Relaxed structures from a DFT study of the gas-phase protolysis SnCl2 + CH3OH → Sn(CH3O)Cl + HCl

They can include metastable forms and fragments. Learned potentials proposed many of the starting structures.

A free molecule (1 C, 1 Cl, 3 H, 1 O and 1 Sn atoms, singlet), relaxed in ωB97X-D3(BJ):
7
pbc="F F F"
Sn -1.888 1.218 -0.212
C 0.436 -0.78 0.03
H 0.813 -1.335 -0.847
H 0.563 -1.419 0.921
H 1.047 0.129 0.16
O -0.936 -0.484 -0.149
Cl -0.035 2.671 0.096

The reactants' complex (1 C, 2 Cl, 4 H, 1 O and 1 Sn atoms, singlet), relaxed in ωB97X-D3(BJ):
9
pbc="F F F"
Sn -1.113 0.657 1.773
Cl 1.236 0.559 2.183
Cl -1.54 -1.7 1.988
C 0.487 0.311 -1.168
H 0.472 1.406 -1.243
H 1.403 -0.003 -0.648
H 0.439 -0.124 -2.177
O -0.682 -0.072 -0.422
H -0.702 -1.034 -0.285
